Relaxed structures from a DFT study of an adlayer of acac on Ru(10-11)

They can include metastable forms and reference structures, such as a clean host or a free molecule. Learned potentials proposed many of the starting structures, and made any amorphous part.

A slab (C15H21O6Ru56), relaxed in rev-vdW-DF2 with the first 28 atoms held:
98
Lattice="9.7555 0 0 -4.8777 9.4871 0 0 0 27.5" pbc="T T F"
Ru 3.493 0 6
Ru 8.371 1.355 6
Ru 3.493 2.711 6
Ru -1.385 4.066 6
Ru 3.493 5.421 6
Ru -1.385 6.777 6
Ru 3.493 8.132 6
Ru 0.866 0 6.343
Ru 5.743 1.355 6.343
Ru 0.866 2.711 6.343
Ru 5.744 4.066 6.343
Ru 0.866 5.421 6.343
Ru 5.744 6.777 6.343
Ru 0.866 8.132 6.343
Ru 7.241 0 8.058
Ru 2.363 1.355 8.058
Ru 7.241 2.711 8.058
Ru 2.363 4.066 8.058
Ru -2.515 5.421 8.058
Ru 2.363 6.777 8.058
Ru -2.515 8.132 8.058
Ru 4.614 0 8.401
Ru -0.264 1.355 8.401
Ru 4.614 2.711 8.401
Ru -0.264 4.066 8.401
Ru 4.614 5.421 8.401
Ru -0.264 6.777 8.401
Ru 4.614 8.132 8.401
Ru 1.232 2.722 10.136
Ru 6.084 4.075 10.146
Ru 6.089 6.783 10.133
Ru 1.217 8.136 10.149
Ru 1.232 0.002 10.158
Ru 6.103 1.361 10.152
Ru 1.198 5.427 10.155
Ru 8.359 0.031 10.474
Ru 3.463 1.368 10.464
Ru -1.387 2.751 10.495
Ru 3.472 4.091 10.508
Ru -1.415 5.417 10.507
Ru 3.466 6.768 10.493
Ru -1.421 8.122 10.475
Ru 0.171 1.356 12.116
Ru 5.03 2.695 12.124
Ru 5.017 8.142 12.147
Ru 0.195 9.481 12.112
Ru 0.197 4.072 12.233
Ru 5.074 5.428 12.198
Ru 0.124 6.802 12.151
Ru 7.31 4.037 12.449
Ru 2.441 5.436 12.447
Ru 7.296 1.338 12.526
Ru 2.394 2.734 12.52
Ru -2.49 6.769 12.474
Ru 2.394 8.109 12.517
Ru 2.363 0.019 12.558
H 4.998 0.006 14.011
O 3.94 2.498 13.961
O -1.066 7.143 13.996
C 3.846 0.078 14.084
O 3.783 8.053 14.105
O 5.108 5.387 14.326
C -1.734 8.304 14.324
C 3.313 1.39 14.431
O 0.068 4.435 14.352
O 6.744 1.412 14.497
C 7.829 2.176 14.483
C 2.78 5.801 14.544
C 2.718 7.31 14.483
C 7.591 3.648 14.578
H 0.231 2.021 14.686
H 9.076 0.503 14.992
C -1.026 4.431 14.995
C 4.05 5.29 15.007
C -0.685 1.593 15.118
H 6.661 3.872 15.112
H 1.93 5.429 15.128
H -3.147 7.051 15.314
C -2.744 8.066 15.431
H -3.598 8.748 15.371
H 1.835 9.016 15.481
H 0.868 7.504 15.569
C 1.883 7.925 15.589
C 2.622 1.692 15.739
H 2.142 2.679 15.683
H 1.874 0.953 16.028
H -0.685 1.831 16.202
C -1.056 5.135 16.321
H 4.864 3.867 16.408
C 4.197 4.741 16.402
H -0.335 5.96 16.358
H -2.267 8.156 16.425
H 3.395 1.725 16.529
H -2.065 5.5 16.549
H 2.339 7.681 16.569
H 3.228 4.48 16.843
H 4.656 5.527 17.028
H -0.793 4.396 17.1

A slab (C15H21O6Ru56), relaxed in rev-vdW-DF2 with the first 28 atoms held:
98
Lattice="9.7555 0 0 -4.8777 9.4871 0 0 0 27.5" pbc="T T F"
Ru 3.493 0 6
Ru 8.371 1.355 6
Ru 3.493 2.711 6
Ru -1.385 4.066 6
Ru 3.493 5.421 6
Ru -1.385 6.777 6
Ru 3.493 8.132 6
Ru 0.866 0 6.343
Ru 5.743 1.355 6.343
Ru 0.866 2.711 6.343
Ru 5.744 4.066 6.343
Ru 0.866 5.421 6.343
Ru 5.744 6.777 6.343
Ru 0.866 8.132 6.343
Ru 7.241 0 8.058
Ru 2.363 1.355 8.058
Ru 7.241 2.711 8.058
Ru 2.363 4.066 8.058
Ru -2.515 5.421 8.058
Ru 2.363 6.777 8.058
Ru -2.515 8.132 8.058
Ru 4.614 0 8.401
Ru -0.264 1.355 8.401
Ru 4.614 2.711 8.401
Ru -0.264 4.066 8.401
Ru 4.614 5.421 8.401
Ru -0.264 6.777 8.401
Ru 4.614 8.132 8.401
Ru 6.117 1.349 10.149
Ru 6.098 4.093 10.127
Ru 1.212 5.43 10.132
Ru 6.07 6.777 10.138
Ru 1.22 8.145 10.142
Ru 1.222 0.005 10.161
Ru 1.233 2.723 10.156
Ru 8.332 0 10.459
Ru 3.471 1.329 10.493
Ru 8.343 2.725 10.478
Ru 3.448 4.078 10.471
Ru -1.409 5.442 10.505
Ru 3.454 6.77 10.479
Ru -1.395 8.133 10.529
Ru 0.233 1.367 12.124
Ru 5.073 2.718 12.083
Ru 5.023 8.145 12.108
Ru 5.036 0.055 12.212
Ru 0.16 4.054 12.159
Ru 5.047 5.401 12.165
Ru 0.189 6.788 12.2
Ru -2.478 6.772 12.449
Ru 7.284 4.107 12.484
Ru 2.384 5.443 12.471
Ru 2.381 8.151 12.499
Ru -2.5 9.44 12.494
Ru 7.298 1.373 12.557
Ru 2.44 2.737 12.556
H 5.146 3.061 13.848
O 3.934 8.345 13.923
H 0.177 1.301 14.023
O -1.017 3.722 13.998
O 3.805 5.152 14
C 8.769 1.28 14.084
C 4.011 2.735 14.073
O 4.625 0.461 14.299
C 3.218 3.937 14.322
O 0.167 6.827 14.322
C 8.105 2.552 14.362
C 3.286 9.461 14.368
C -2.244 6.754 14.598
O -2.922 9.071 14.598
C 4.074 1.492 14.815
H -2.676 5.84 15.049
C -3.062 7.893 15.043
C -0.827 6.789 15.069
H 1.581 4.935 15.274
H 6.702 3.741 15.475
C 2.233 4.072 15.463
H 6.324 0.024 15.557
C 7.243 2.79 15.585
H 1.596 3.182 15.558
C 2.474 9.14 15.612
H 4.93 6.899 15.712
H 2.422 8.045 15.694
H 6.511 1.996 15.756
C 5.657 7.632 16.101
H 2.542 1.289 16.314
C 3.637 1.373 16.251
H 2.767 4.239 16.419
H 5.131 8.554 16.375
H 7.84 0.056 16.517
H 7.889 2.862 16.482
C -0.572 6.697 16.551
H 4.072 0.46 16.68
H 3.951 2.247 16.841
H 0.498 6.801 16.769
H -0.926 5.72 16.919
H -3.624 7.19 16.993
H -1.14 7.471 17.092

A slab (C20H28O8Ru56), relaxed in rev-vdW-DF2 with the first 28 atoms held:
112
Lattice="9.7555 0 0 -4.8777 9.4871 0 0 0 27.5" pbc="T T F"
Ru 3.493 0 6
Ru 8.371 1.355 6
Ru 3.493 2.711 6
Ru -1.385 4.066 6
Ru 3.493 5.421 6
Ru -1.385 6.777 6
Ru 3.493 8.132 6
Ru 0.866 0 6.343
Ru 5.743 1.355 6.343
Ru 0.866 2.711 6.343
Ru 5.744 4.066 6.343
Ru 0.866 5.421 6.343
Ru 5.744 6.777 6.343
Ru 0.866 8.132 6.343
Ru 7.241 0 8.058
Ru 2.363 1.355 8.058
Ru 7.241 2.711 8.058
Ru 2.363 4.066 8.058
Ru -2.515 5.421 8.058
Ru 2.363 6.777 8.058
Ru -2.515 8.132 8.058
Ru 4.614 0 8.401
Ru -0.264 1.355 8.401
Ru 4.614 2.711 8.401
Ru -0.264 4.066 8.401
Ru 4.614 5.421 8.401
Ru -0.264 6.777 8.401
Ru 4.614 8.132 8.401
Ru 6.091 1.379 10.125
Ru 1.207 2.719 10.13
Ru 6.06 4.08 10.148
Ru 1.221 8.119 10.132
Ru 1.241 0.01 10.18
Ru 1.178 5.434 10.15
Ru 6.093 6.771 10.164
Ru 8.375 0.01 10.51
Ru 3.454 1.368 10.452
Ru -1.393 2.717 10.513
Ru 3.461 4.079 10.5
Ru -1.406 5.422 10.525
Ru 3.51 6.787 10.518
Ru -1.408 8.097 10.474
Ru 4.99 2.695 12.129
Ru 0.202 9.485 12.051
Ru 0.139 1.345 12.193
Ru 0.146 4.058 12.21
Ru 4.973 5.402 12.239
Ru 0.1 6.811 12.211
Ru 5.042 8.151 12.201
Ru 7.255 1.389 12.43
Ru 7.265 4.042 12.442
Ru 2.37 5.468 12.42
Ru 2.425 8.133 12.436
Ru 2.526 0.068 12.549
Ru 2.388 2.759 12.464
Ru -2.53 6.727 12.467
H -3.635 8.887 13.7
H 5.237 0.259 13.828
O 3.854 2.377 13.948
C -0.767 9.446 14.071
O -0.245 1.188 14.288
C 3.317 1.153 14.337
O 0.05 3.979 14.311
O -0.211 7.154 14.304
O 4.713 5.053 14.371
C 5.271 8.438 14.432
O 6.856 1.505 14.495
C 2.375 5.666 14.542
O -2.892 6.75 14.543
O 2.38 8.082 14.522
C 7.397 3.849 14.596
C -0.665 8.22 14.837
C 9.56 0.123 14.986
C 3.627 5.011 14.998
H 1.55 5.091 14.992
C 6.854 2.578 15.144
C -0.944 3.994 15.062
H 6.849 4.67 15.091
C 5.94 7.403 15.141
C 2.278 7.016 15.165
H 1.819 2.201 15.457
C 2.485 1.336 15.583
H 1.867 0.461 15.788
H 4.048 3.298 16.172
H 7.959 0.368 16.329
C 3.617 4.287 16.321
C -0.926 8.193 16.316
C 9.05 0.278 16.392
H 3.13 1.503 16.465
C -0.676 4.208 16.534
H 5.485 1.801 16.615
C 6.343 2.486 16.562
C 5.749 7.027 16.592
H -1.893 8.634 16.566
H 2.604 4.184 16.727
H 0.364 4.521 16.694
C 2.029 7.106 16.651
H -0.897 7.163 16.687
H -0.299 1.206 16.821
H 6.273 6.079 16.772
H 4.692 6.905 16.849
H -0.167 8.796 16.843
H -1.363 4.966 16.94
H 1.128 6.534 16.908
H 6.08 3.465 16.974
H 1.905 8.146 16.971
H -0.845 3.282 17.104
H 4.238 4.818 17.059
H 4.411 8.932 17.055
H 7.133 2.059 17.203
H 2.849 6.653 17.228
H -3.592 7.781 17.278

A slab (C20H28O8Ru56), relaxed in rev-vdW-DF2 with the first 28 atoms held:
112
Lattice="9.7555 0 0 -4.8777 9.4871 0 0 0 27.5" pbc="T T F"
Ru 3.493 0 6
Ru 8.371 1.355 6
Ru 3.493 2.711 6
Ru -1.385 4.066 6
Ru 3.493 5.421 6
Ru -1.385 6.777 6
Ru 3.493 8.132 6
Ru 0.866 0 6.343
Ru 5.743 1.355 6.343
Ru 0.866 2.711 6.343
Ru 5.744 4.066 6.343
Ru 0.866 5.421 6.343
Ru 5.744 6.777 6.343
Ru 0.866 8.132 6.343
Ru 7.241 0 8.058
Ru 2.363 1.355 8.058
Ru 7.241 2.711 8.058
Ru 2.363 4.066 8.058
Ru -2.515 5.421 8.058
Ru 2.363 6.777 8.058
Ru -2.515 8.132 8.058
Ru 4.614 0 8.401
Ru -0.264 1.355 8.401
Ru 4.614 2.711 8.401
Ru -0.264 4.066 8.401
Ru 4.614 5.421 8.401
Ru -0.264 6.777 8.401
Ru 4.614 8.132 8.401
Ru 1.211 5.425 10.108
Ru 6.079 6.791 10.131
Ru 1.222 8.14 10.146
Ru 1.207 0.003 10.158
Ru 6.089 1.334 10.194
Ru 1.227 2.722 10.16
Ru 6.09 4.07 10.154
Ru 8.337 0.02 10.501
Ru 3.48 1.356 10.519
Ru 8.35 2.708 10.515
Ru 3.486 4.053 10.482
Ru -1.422 5.414 10.473
Ru 3.454 6.782 10.484
Ru -1.388 8.169 10.475
Ru 0.175 4.062 12.145
Ru 5.01 5.451 12.132
Ru 0.146 6.765 12.1
Ru 5.028 8.141 12.132
Ru 0.201 1.401 12.211
Ru 5.072 2.724 12.191
Ru 0.145 9.394 12.238
Ru 7.289 4.119 12.445
Ru 2.363 5.424 12.441
Ru -2.511 9.484 12.428
Ru 7.277 1.334 12.47
Ru 2.462 2.741 12.456
Ru -2.505 6.8 12.489
Ru 2.441 8.117 12.592
H 4.718 1.7 13.811
O 3.864 5.582 13.926
H -0.411 1.133 14.035
H -0.273 6.127 14.006
O 0.027 3.987 14.212
C -1.188 6.776 14.192
H 4.796 7.886 14.157
C 3.069 6.642 14.303
O 7.338 4.647 14.373
C 3.693 7.969 14.392
O -0.121 8.909 14.366
C 0.496 1.701 14.461
O 7.196 1.67 14.523
C 5.037 2.565 14.506
O 2.784 3.156 14.504
C -2.386 5.99 14.532
O -2.84 9.423 14.468
C -0.748 7.97 14.931
C 0.186 3.016 14.994
C 1.484 0.899 15.104
C 3.905 3.161 15.115
H 1.669 5.223 15.078
C 6.271 2.282 15.153
C 2.062 6.21 15.34
H 5.44 5.969 15.4
H 1.235 6.914 15.397
C 6.412 6.431 15.606
H -3.48 7.514 15.661
C 3.613 8.645 15.723
H 1.488 9.092 15.768
H 2.538 6.154 16.334
O 4.652 8.948 16.317
H 3.151 0.971 16.409
C 0.012 3.387 16.446
C -0.846 7.98 16.437
C 2.32 8.901 16.449
C 2.067 1.121 16.473
C 3.89 3.77 16.494
H -0.848 4.07 16.493
C 6.572 2.598 16.591
H 4.614 4.59 16.579
H -2.992 6.065 16.591
H 2.892 4.162 16.696
H 7.583 2.26 16.816
H 6.507 3.677 16.777
H 0.886 3.951 16.805
H -0.446 7.036 16.844
H -1.89 8.043 16.756
H 1.874 2.108 16.884
H -0.296 8.826 16.861
H 7.368 0.267 17.11
H -0.151 2.524 17.1
H 2.084 8.047 17.098
H 1.644 0.374 17.158
H 5.874 2.087 17.271
H 4.129 3.03 17.268

A slab (C20H28O8Ru56), relaxed in rev-vdW-DF2 with the first 28 atoms held:
112
Lattice="9.7555 0 0 -4.8777 9.4871 0 0 0 27.5" pbc="T T F"
Ru 3.493 0 6
Ru 8.371 1.355 6
Ru 3.493 2.711 6
Ru -1.385 4.066 6
Ru 3.493 5.421 6
Ru -1.385 6.777 6
Ru 3.493 8.132 6
Ru 0.866 0 6.343
Ru 5.743 1.355 6.343
Ru 0.866 2.711 6.343
Ru 5.744 4.066 6.343
Ru 0.866 5.421 6.343
Ru 5.744 6.777 6.343
Ru 0.866 8.132 6.343
Ru 7.241 0 8.058
Ru 2.363 1.355 8.058
Ru 7.241 2.711 8.058
Ru 2.363 4.066 8.058
Ru -2.515 5.421 8.058
Ru 2.363 6.777 8.058
Ru -2.515 8.132 8.058
Ru 4.614 0 8.401
Ru -0.264 1.355 8.401
Ru 4.614 2.711 8.401
Ru -0.264 4.066 8.401
Ru 4.614 5.421 8.401
Ru -0.264 6.777 8.401
Ru 4.614 8.132 8.401
Ru 1.244 0.008 10.134
Ru 1.215 2.719 10.11
Ru 6.084 6.773 10.148
Ru 1.227 8.127 10.146
Ru 6.113 1.382 10.162
Ru 6.062 4.077 10.156
Ru 1.185 5.432 10.154
Ru 8.35 0.012 10.486
Ru 3.472 1.364 10.471
Ru 8.336 2.736 10.499
Ru 3.469 4.075 10.505
Ru -1.402 5.423 10.532
Ru 3.473 6.76 10.493
Ru -1.396 8.099 10.491
Ru 5.082 -0.001 12.083
Ru 0.169 1.336 12.114
Ru 5.07 8.185 12.12
Ru 5.016 2.694 12.163
Ru 0.141 4.04 12.21
Ru 4.965 5.425 12.225
Ru 0.115 6.821 12.229
Ru 2.366 5.446 12.43
Ru -2.537 6.765 12.442
Ru 2.466 8.118 12.442
Ru 7.336 1.366 12.513
Ru 2.362 2.721 12.454
Ru 7.28 4.093 12.461
Ru 2.42 0.004 12.564
H 5.201 0.311 13.852
O 3.759 2.351 13.963
C -0.803 9.442 14.061
C 3.241 1.117 14.318
O 0.041 3.768 14.318
O 4.747 5.036 14.342
O -0.176 7.176 14.333
O -2.856 6.682 14.524
O 2.523 7.978 14.496
O 7.044 1.403 14.563
C 7.486 4.368 14.586
C 2.412 5.567 14.579
C -0.672 8.23 14.852
H 6.856 3.533 14.96
C 3.675 4.903 14.985
H 9.275 0.25 15.072
C -0.898 4.057 15.09
H 1.593 5.024 15.074
C -2.803 5.631 15.196
C 2.399 6.94 15.172
H 1.533 1.986 15.268
C 2.25 1.173 15.447
H 1.685 0.238 15.529
C 7.499 1.132 15.75
C 8.744 0.567 15.977
H 5.488 1.475 16.35
H 4.518 3.399 16.272
C 3.695 4.12 16.266
C -0.999 8.204 16.316
H 2.754 1.341 16.418
H 2.741 3.594 16.395
H -2.084 8.266 16.487
C -0.553 4.05 16.558
C 6.521 5.723 16.634
H 0.275 3.352 16.737
H 5.775 6.522 16.749
C 2.284 7.098 16.665
C 6.475 1.436 16.829
H -0.224 5.062 16.85
H -0.619 7.275 16.759
H -0.544 9.061 16.835
H 1.776 8.037 16.913
H 6.149 4.761 17.003
H 3.807 4.809 17.12
H 1.762 6.248 17.125
H 3.301 7.153 17.092
C 9.32 0.124 17.212
H -1.405 3.781 17.193
O -4.389 8.76 17.223
H 6.657 2.417 17.298
H -2.378 6.008 17.263
H 6.459 0.693 17.636
H 8.467 1.673 18.543
C 8.874 0.654 18.57
H 3.229 9.478 19.004
H -0.012 0.622 19.238

A slab (C25H35O10Ru56), relaxed in rev-vdW-DF2 with the first 28 atoms held:
126
Lattice="9.7555 0 0 -4.8777 9.4871 0 0 0 27.5" pbc="T T F"
Ru 3.493 0 6
Ru 8.371 1.355 6
Ru 3.493 2.711 6
Ru -1.385 4.066 6
Ru 3.493 5.421 6
Ru -1.385 6.777 6
Ru 3.493 8.132 6
Ru 0.866 0 6.343
Ru 5.743 1.355 6.343
Ru 0.866 2.711 6.343
Ru 5.744 4.066 6.343
Ru 0.866 5.421 6.343
Ru 5.744 6.777 6.343
Ru 0.866 8.132 6.343
Ru 7.241 0 8.058
Ru 2.363 1.355 8.058
Ru 7.241 2.711 8.058
Ru 2.363 4.066 8.058
Ru -2.515 5.421 8.058
Ru 2.363 6.777 8.058
Ru -2.515 8.132 8.058
Ru 4.614 0 8.401
Ru -0.264 1.355 8.401
Ru 4.614 2.711 8.401
Ru -0.264 4.066 8.401
Ru 4.614 5.421 8.401
Ru -0.264 6.777 8.401
Ru 4.614 8.132 8.401
Ru 1.221 0.035 10.119
Ru 6.06 1.356 10.14
Ru 1.198 5.428 10.124
Ru 6.116 6.771 10.113
Ru 1.218 8.134 10.149
Ru 1.217 2.714 10.186
Ru 6.113 4.066 10.193
Ru -1.405 8.129 10.447
Ru 8.386 0.005 10.502
Ru 3.48 1.401 10.501
Ru 8.344 2.712 10.516
Ru 3.493 4.059 10.548
Ru -1.407 5.401 10.465
Ru 3.499 6.77 10.499
Ru 0.19 4.097 12.138
Ru 0.178 6.752 12.114
Ru 5.067 8.124 12.131
Ru 0.116 9.442 12.143
Ru 5.022 2.698 12.25
Ru 5.009 5.421 12.153
Ru 0.066 1.363 12.256
Ru 2.372 0.082 12.417
Ru 7.236 1.324 12.377
Ru -2.508 6.781 12.449
Ru 2.44 8.147 12.442
Ru 2.365 2.732 12.527
Ru 7.333 4.136 12.517
Ru 2.415 5.478 12.504
H 7.48 2.421 13.856
O -0.985 6.663 13.906
O -3.535 7.792 13.969
C -1.289 9.031 14.079
O 5.082 5.171 14.183
H 0.531 4.457 14.305
O -0.258 1.081 14.355
O 5.062 2.328 14.366
C -0.631 7.805 14.432
C -2.815 8.9 14.371
C 7.223 1.493 14.544
O 2.802 8.127 14.516
O 2.329 2.652 14.581
C 2.822 5.729 14.617
H 3.926 0.402 14.664
O 7.486 4.396 14.757
C 4.143 5.149 14.999
C 8.467 1.099 15.114
C 5.94 1.745 15.093
H -0.458 3.271 15.154
H 2.093 5.201 15.247
C 2.847 7.098 15.222
C 0.413 3.914 15.271
H -3.295 6.685 15.547
C 1.62 3.113 15.581
C 0.094 7.719 15.719
H 1.435 0.847 15.829
H 0.535 6.727 15.842
H 0.846 8.502 15.789
C -3.134 9.299 15.769
H 0.166 4.656 16.036
C -2.324 4.873 15.964
H -3.924 8.653 16.152
H 5.268 3.948 16.304
C -2.772 6.138 16.324
C 4.412 4.614 16.353
H -2.273 9.16 16.442
H 4.416 1.168 16.483
C 5.488 1.391 16.489
H -0.644 7.858 16.53
C 8.719 0.84 16.574
H 7.749 2.885 16.683
H 3.534 4.085 16.741
C 2.93 7.235 16.708
H 4.251 9.329 16.73
H 6.026 0.54 16.914
H -0.264 1.535 16.937
H 2.776 1.965 16.881
C 2.009 2.736 16.864
H 4.652 5.429 17.049
H 3.995 7.302 17.02
C 7.706 3.888 17.09
H 2.433 8.142 17.061
H 7.833 0.953 17.198
H 5.633 2.236 17.176
H 2.504 6.363 17.214
H -1.104 4.08 17.606
C -3.011 6.622 17.661
H 0.792 5.091 17.795
H 6.917 3.93 17.854
O 5.745 7.342 17.904
C 1.652 3.091 18.226
H -1.065 6.074 18.524
C 1.122 4.457 18.627
C -2.072 6.376 18.827
O 1.943 2.306 19.14
H 1.946 4.974 19.146
H 0.313 4.344 19.361
H -2.021 7.307 19.408
H -2.483 5.605 19.498

A slab (C25H35O10Ru56), relaxed in rev-vdW-DF2 with the first 28 atoms held:
126
Lattice="9.7555 0 0 -4.8777 9.4871 0 0 0 27.5" pbc="T T F"
Ru 3.493 0 6
Ru 8.371 1.355 6
Ru 3.493 2.711 6
Ru -1.385 4.066 6
Ru 3.493 5.421 6
Ru -1.385 6.777 6
Ru 3.493 8.132 6
Ru 0.866 0 6.343
Ru 5.743 1.355 6.343
Ru 0.866 2.711 6.343
Ru 5.744 4.066 6.343
Ru 0.866 5.421 6.343
Ru 5.744 6.777 6.343
Ru 0.866 8.132 6.343
Ru 7.241 0 8.058
Ru 2.363 1.355 8.058
Ru 7.241 2.711 8.058
Ru 2.363 4.066 8.058
Ru -2.515 5.421 8.058
Ru 2.363 6.777 8.058
Ru -2.515 8.132 8.058
Ru 4.614 0 8.401
Ru -0.264 1.355 8.401
Ru 4.614 2.711 8.401
Ru -0.264 4.066 8.401
Ru 4.614 5.421 8.401
Ru -0.264 6.777 8.401
Ru 4.614 8.132 8.401
Ru 6.069 1.349 10.127
Ru 6.081 4.061 10.129
Ru 1.201 5.433 10.108
Ru 6.101 6.786 10.132
Ru 1.221 0.025 10.166
Ru 1.224 2.698 10.188
Ru 1.216 8.144 10.153
Ru 8.375 0.038 10.48
Ru 3.474 1.392 10.511
Ru 8.347 2.709 10.495
Ru 3.476 4.062 10.537
Ru -1.389 5.443 10.469
Ru 3.468 6.753 10.473
Ru -1.406 8.137 10.489
Ru 0.167 4.112 12.125
Ru 5.033 5.42 12.123
Ru 5.008 8.114 12.105
Ru 5.001 2.687 12.24
Ru 0.148 6.789 12.177
Ru 0.144 9.453 12.193
Ru 0.104 1.365 12.256
Ru 7.241 1.342 12.393
Ru 7.277 4.104 12.367
Ru -2.494 6.771 12.425
Ru 2.357 2.735 12.531
Ru 2.432 5.442 12.476
Ru -2.462 9.44 12.532
Ru 2.385 8.152 12.557
H 7.539 2.694 13.724
O 3.979 8.146 13.924
O 5.348 5.188 14.156
C -1.083 9.13 14.245
H -0.106 3.909 14.322
O 0.01 6.987 14.269
O -2.764 7.264 14.343
O -0.199 1.408 14.367
O 5.053 2.504 14.371
C 3.096 5.867 14.444
C 7.286 1.84 14.52
O 2.211 2.812 14.512
C 3.066 7.363 14.527
C -2.583 8.587 14.457
H 3.853 0.568 14.831
C 4.377 5.329 14.936
C -0.397 8.001 14.895
C 8.546 1.541 15.134
C 6.013 2.098 15.109
H 2.302 5.521 15.114
C 0.331 4.143 15.322
H 0.532 5.219 15.312
C 1.547 3.293 15.548
H 1.655 0.791 15.582
H -4.329 8.874 15.625
C -3.283 9.193 15.627
H 2.097 8.897 15.699
C 2.617 7.941 15.835
H -0.457 3.986 16.069
C 4.543 5.007 16.363
H 1.975 7.244 16.372
C -0.471 7.893 16.39
H 3.512 8.1 16.469
C 8.758 1.485 16.618
C 5.737 1.92 16.569
H 3.848 4.185 16.608
H 5.579 4.732 16.587
H -1.475 7.508 16.64
H -2.85 8.848 16.577
H 4.663 1.977 16.766
H 2.814 2.166 16.771
C 2.038 2.932 16.787
H 0.226 7.153 16.786
H 6.132 0.966 16.942
H 0.064 1.4 16.858
H -0.349 8.855 16.901
H 4.233 5.862 16.986
H 8.256 0.623 17.075
H 8.346 2.388 17.096
H 6.246 2.716 17.141
H -3.383 6.715 17.102
O -2.225 4.608 17.68
H 1.357 5.483 17.776
C 1.75 3.394 18.14
H -0.105 4.527 18.11
C -3.298 6.607 18.186
O 4.816 8.246 18.277
C 0.955 4.655 18.383
C -2.641 5.41 18.576
C 5.632 7.527 18.911
O 2.245 2.774 19.09
H 1.025 4.918 19.445
C -2.451 5.002 20.024
H -1.868 4.074 20.058
C 5.671 7.663 20.42
H 6.334 4.823 20.512
H -1.934 5.777 20.607
H 5.156 8.59 20.695
H -3.058 7.682 20.81
H 5.149 6.82 20.898

A slab (C25H35O10Ru56), relaxed in rev-vdW-DF2 with the first 28 atoms held:
126
Lattice="9.7555 0 0 -4.8777 9.4871 0 0 0 27.5" pbc="T T F"
Ru 3.493 0 6
Ru 8.371 1.355 6
Ru 3.493 2.711 6
Ru -1.385 4.066 6
Ru 3.493 5.421 6
Ru -1.385 6.777 6
Ru 3.493 8.132 6
Ru 0.866 0 6.343
Ru 5.743 1.355 6.343
Ru 0.866 2.711 6.343
Ru 5.744 4.066 6.343
Ru 0.866 5.421 6.343
Ru 5.744 6.777 6.343
Ru 0.866 8.132 6.343
Ru 7.241 0 8.058
Ru 2.363 1.355 8.058
Ru 7.241 2.711 8.058
Ru 2.363 4.066 8.058
Ru -2.515 5.421 8.058
Ru 2.363 6.777 8.058
Ru -2.515 8.132 8.058
Ru 4.614 0 8.401
Ru -0.264 1.355 8.401
Ru 4.614 2.711 8.401
Ru -0.264 4.066 8.401
Ru 4.614 5.421 8.401
Ru -0.264 6.777 8.401
Ru 4.614 8.132 8.401
Ru 1.215 0.029 10.141
Ru 6.045 1.345 10.138
Ru 6.094 4.061 10.117
Ru 1.214 5.446 10.129
Ru 6.114 6.792 10.112
Ru 1.209 2.712 10.154
Ru 1.22 8.133 10.165
Ru 8.384 0.005 10.525
Ru 3.468 1.394 10.49
Ru 8.353 2.715 10.518
Ru 3.485 4.062 10.501
Ru -1.379 5.402 10.46
Ru 3.491 6.774 10.519
Ru -1.413 8.135 10.457
Ru 0.173 4.1 12.131
Ru 5.033 5.423 12.073
Ru 0.204 6.759 12.119
Ru 4.975 2.686 12.21
Ru 5.072 8.13 12.162
Ru 0.125 9.444 12.16
Ru 0.044 1.371 12.268
Ru 7.209 1.334 12.39
Ru 2.337 2.708 12.436
Ru 7.25 4.091 12.378
Ru 2.361 0.105 12.475
Ru -2.492 6.798 12.462
Ru 2.446 8.144 12.499
Ru 2.515 5.454 12.679
H 7.369 2.636 13.745
O -0.951 6.717 13.926
O 1.164 3.89 13.982
O 5.64 5.04 14
O -3.518 7.711 14.062
C -1.371 9.056 14.203
O -0.304 1.427 14.399
O 4.917 2.428 14.365
C -0.592 7.876 14.432
C -2.873 8.876 14.43
C 7.149 1.765 14.541
C 3.472 5.799 14.614
O 2.939 8.145 14.569
H 3.851 0.426 14.787
H -1.156 4.25 14.816
C 4.866 5.336 14.947
C 8.416 1.49 15.147
C 5.866 1.992 15.118
H 2.852 5.111 15.245
C 0.88 3.896 15.302
C 3.228 7.141 15.256
C 0.265 7.823 15.648
H 2.782 3.093 15.681
C -0.483 4.371 15.681
H 0.86 6.905 15.665
H 0.926 8.692 15.695
C -3.31 9.348 15.778
H 1.812 0.918 15.938
H -0.49 5.439 15.924
H -4.384 9.198 15.889
C 1.888 3.518 16.154
H 6.334 4.593 16.276
C 5.415 5.192 16.311
H -0.399 7.836 16.535
C 8.615 1.36 16.626
C 5.528 1.767 16.561
H -0.881 3.848 16.558
H -2.825 8.736 16.562
H 4.446 1.826 16.729
H 5.694 6.188 16.705
C 3.249 7.271 16.749
H 5.916 0.808 16.93
H -0.095 1.554 16.888
H 8.381 0.338 16.954
H 4.699 4.744 17.016
H 4.248 7.573 17.131
H 2.535 8.035 17.078
H 7.977 2.035 17.206
H 6.003 2.532 17.2
H 3.011 6.317 17.238
C 2.011 3.683 17.605
H 0.643 5.31 18.034
O 3.079 3.336 18.135
H -2.13 5.782 18.201
C 0.937 4.329 18.442
O -3.791 7.613 18.383
H 0.01 3.731 18.489
O 7.575 3.363 18.755
C 6.886 5.568 18.981
C 5.947 6.615 19.168
C 6.851 4.201 19.371
H 1.323 4.46 19.459
H 4.115 5.78 19.979
H 4.907 3.559 20.054
C 4.845 6.572 20.211
H 4.333 7.542 20.212
C 5.932 3.66 20.447
H 6.289 2.662 20.73
H 5.234 6.368 21.218
H 5.891 4.301 21.336
